Relaxed surfaces of CuNa14LiSi16N16O16 (P1)

Miller indices refer to the conventional cell with roughly a = 10.7 Å, b = 10.1 Å, c = 9.6 Å, alpha = 61.4°, beta = 90.0°, gamma = 58.5°. A slab's termination, or an adsorbate's site, needn't be the most stable one. Unless it was free, the lattice is the bulk crystal's, which may come from another functional.

A (010) slab (2 Cu, 2 Li, 32 N, 28 Na, 32 O and 32 Si atoms), relaxed in r2SCAN with the first 40 atoms held:
128
Lattice="9.6332 0 0 0.0149 10.6462 0 0 0 28.0132" pbc="T T F"
O 2.344 0.002 12.42
O 4.657 2.716 12.36
O 9.5 2.703 12.413
O 2.295 5.269 12.373
O 7.068 5.284 12.371
O 4.648 7.898 12.359
O 9.495 7.852 12.366
O 6.993 10.629 12.409
Na 4.702 0.35 12.747
Na 4.73 5.583 12.741
Na 2.31 7.623 12.732
Na 7.141 7.623 12.742
Na 2.343 2.36 12.764
Na 7.089 2.356 12.765
Na 9.549 5.558 12.768
Cu 9.525 1.156 13.463
Na 4.705 3.041 14.625
Na 7.138 5.006 14.639
Na 2.354 5.1 14.634
Na 4.725 8.278 14.602
Na 9.537 8.356 14.55
Na 2.335 10.289 14.605
Na 7.108 10.324 14.605
O 9.48 0.022 14.943
Li 0.163 3.281 14.949
O 4.651 0.016 14.992
O 6.993 2.713 14.986
O 2.161 2.77 15.02
O 9.527 5.233 15.03
O 4.672 5.373 15.015
O 2.268 7.954 14.977
O 7.08 7.977 14.975
Si 0.083 0.532 16.477
Si 4.89 0.504 16.502
Si 2.481 2.262 16.518
Si 7.29 2.264 16.491
Si 0.101 5.792 16.533
Si 2.497 7.54 16.512
Si 7.313 7.538 16.501
Si 4.901 5.8 16.551
Na 4.738 2.916 7.502
Na 9.576 2.868 7.512
Na 7.15 4.988 7.5
Na 2.346 5.066 7.482
Na 9.537 8.281 7.511
Na 2.372 10.288 7.526
Na 7.183 10.442 7.495
O 2.284 2.64 7.83
O 7.106 2.599 7.827
O 4.714 5.228 7.806
O 9.496 5.261 7.839
O 2.189 7.989 7.834
O 7.002 8.065 7.883
Li 5.048 8.526 7.909
O 4.741 10.491 7.894
O 9.508 10.625 7.868
Si 0.096 5.762 9.349
Si 4.92 5.767 9.3
Si 2.497 7.537 9.334
Si 0.09 0.412 9.401
Si 4.924 0.408 9.394
Si 2.502 2.173 9.351
Si 7.321 2.174 9.364
Si 7.318 7.537 9.373
N 4.234 7.364 9.61
N 1.799 0.617 9.724
N 6.622 0.619 9.733
N 4.212 1.984 9.69
N 9.021 1.989 9.734
N 1.803 5.96 9.698
N 6.623 5.958 9.683
N 9.026 7.332 9.68
N 1.801 3.281 10.516
N 6.612 3.293 10.499
N 4.207 4.684 10.479
N 9.029 4.664 10.532
N 1.811 8.607 10.548
N 6.623 8.602 10.566
N 4.219 9.978 10.554
N 9.025 9.971 10.561
Si 0.103 3.103 10.845
Si 4.907 3.122 10.825
Si 2.511 4.85 10.837
Si 7.316 4.852 10.843
Si 0.099 8.414 10.88
Si 4.913 8.41 10.861
Si 2.513 10.173 10.898
Si 7.334 10.171 10.913
N 1.782 0.682 16.818
N 6.597 0.695 16.844
N 4.185 2.071 16.828
N 9.021 2.103 16.779
N 9.025 7.363 16.832
N 1.796 5.991 16.886
N 6.609 5.988 16.881
N 4.202 7.374 16.868
N 9.024 10.051 17.603
N 1.783 3.329 17.705
N 6.596 3.329 17.683
N 4.188 4.714 17.723
N 9.009 4.714 17.71
N 1.803 8.669 17.656
N 6.623 8.669 17.651
N 4.209 10.047 17.676
Si 0.079 3.139 18.032
Si 4.884 3.139 18.044
Si 7.307 4.872 18.011
Si 0.099 8.483 17.98
Si 4.922 8.491 17.975
Si 2.496 10.242 18.003
Si 7.326 10.242 17.97
Si 2.483 4.9 18.079
O 2.26 0.081 19.517
O 4.681 2.563 19.522
O 9.437 2.623 19.524
O 4.689 8.046 19.539
O 9.498 8.081 19.522
O 7.126 10.644 19.525
O 2.107 5.322 19.571
O 7.079 5.271 19.577
Cu 5.634 6.431 19.678
Na 9.598 0.328 19.818
Na 2.379 7.594 19.844
Na 4.679 0.314 19.86
Na 7.09 2.429 19.892
Na 2.345 2.523 19.928
Na 9.486 5.704 19.88
Na 7.34 8.414 20.127
